Relaxed point defects in V8C7 (P4332)

Each is one defect in a periodic cell, named by the atoms that it adds and removes. Nearby atoms may have rearranged, and its site needn't be the most stable one. Unless it was free, the lattice is the bulk crystal's, which may come from another functional.

In in place of one V atom (C28InV31), relaxed in r2SCAN:
60
Lattice="8.2999 0 0 0 8.2999 0 8.2999 8.2999 8.2999" pbc="T T T"
V 1.067 7.253 0.882
C 5.179 1.049 1.03
V 1.178 3.124 1.005
C 3.098 3.085 1.007
V 5.014 3.06 1.018
C 5.218 5.152 1.038
C 9.319 5.195 1.047
C 3.097 7.265 1.047
V 5.153 7.296 1.011
V 3.083 5.22 1.068
V 7.296 5.35 1.065
C 7.289 7.264 1.07
V 7.292 9.179 1.081
C 9.308 9.331 1.121
V 3.084 9.281 1.241
V 5.205 5.133 2.949
C 5.186 3.119 3.114
C 9.287 3.128 3.078
V 11.432 3.147 3.144
V 9.301 5.032 3.063
C 7.249 5.19 3.114
C 11.406 5.198 3.119
V 3.279 7.203 3.137
C 5.185 7.226 3.149
C 7.26 9.344 3.104
C 11.369 9.303 3.114
V 5.231 9.365 3.088
V 9.263 9.525 3.093
V 7.088 7.236 3.167
V 7.196 11.442 3.276
V 11.357 9.308 4.985
C 9.319 5.226 5.148
V 11.239 5.214 5.128
C 9.321 9.317 5.087
V 7.402 5.235 5.164
C 7.249 7.253 5.181
C 11.403 7.254 5.179
V 13.456 7.43 5.24
V 7.3 9.304 5.156
C 13.445 9.339 5.223
V 13.428 11.246 5.214
C 7.219 11.44 5.192
V 9.342 11.429 5.194
C 11.41 11.424 5.189
V 9.336 7.269 5.345
V 7.231 11.441 7.107
V 15.504 7.243 7.233
V 11.44 11.617 7.205
C 11.443 13.494 7.222
V 11.475 15.372 7.235
C 13.47 7.261 7.256
In 9.878 9.362 7.266
V 13.616 9.365 7.317
C 15.522 9.366 7.299
C 13.478 11.408 7.265
C 9.3 11.484 7.272
V 9.273 13.46 7.299
C 15.542 13.474 7.269
C 9.334 15.501 7.259
V 13.55 13.46 7.427

In in place of one C atom (C27InV32), relaxed in r2SCAN:
60
Lattice="8.2999 0 0 0 8.2999 0 8.2999 8.2999 8.2999" pbc="T T T"
V 1.075 7.294 0.896
C 5.172 1.04 1.04
V 1.199 3.039 0.97
V 5.017 3.05 1.008
C 3.11 3.061 0.998
C 1.001 5.168 0.983
C 5.194 5.159 1.031
V 7.241 5.359 1.035
C 3.088 7.258 1.044
V 5.129 7.294 1.001
V 3.092 5.211 1.057
C 7.264 7.269 1.076
V 7.268 9.178 1.103
C 9.327 9.324 1.055
V 3.086 9.274 1.214
V 9.206 4.973 2.789
V 5.218 5.112 2.968
C 5.196 3.1 3.091
C 9.289 3.092 3.063
V 11.427 3.141 3.132
C 7.241 5.176 3.092
C 11.388 5.176 3.149
C 5.175 7.231 3.145
C 7.255 9.336 3.113
C 11.38 9.296 3.122
V 5.207 9.373 3.087
V 9.28 9.482 3.085
V 3.246 7.187 3.164
V 7.092 7.243 3.164
V 7.202 11.421 3.266
In 9.756 5.349 5.041
V 11.402 9.337 5.028
V 7.18 5.248 5.165
C 7.252 7.281 5.194
C 11.387 7.254 5.201
V 7.25 9.341 5.166
C 13.453 9.339 5.226
C 9.349 9.405 5.211
V 9.345 11.242 5.23
V 13.47 11.286 5.227
C 11.434 11.419 5.195
C 7.24 11.458 5.186
V 12.136 13.424 5.185
V 13.469 7.4 5.267
V 9.275 7.604 5.403
V 7.236 11.472 7.106
V 11.43 11.564 7.22
C 11.441 13.475 7.202
V 11.438 15.39 7.234
C 9.351 7.318 7.288
C 13.462 7.283 7.275
V 15.518 7.253 7.252
V 9.154 9.419 7.344
V 13.639 9.373 7.33
C 15.542 9.392 7.323
C 9.332 11.416 7.265
C 13.496 11.396 7.284
C 15.544 13.491 7.26
V 9.25 13.442 7.445
V 13.548 13.45 7.391
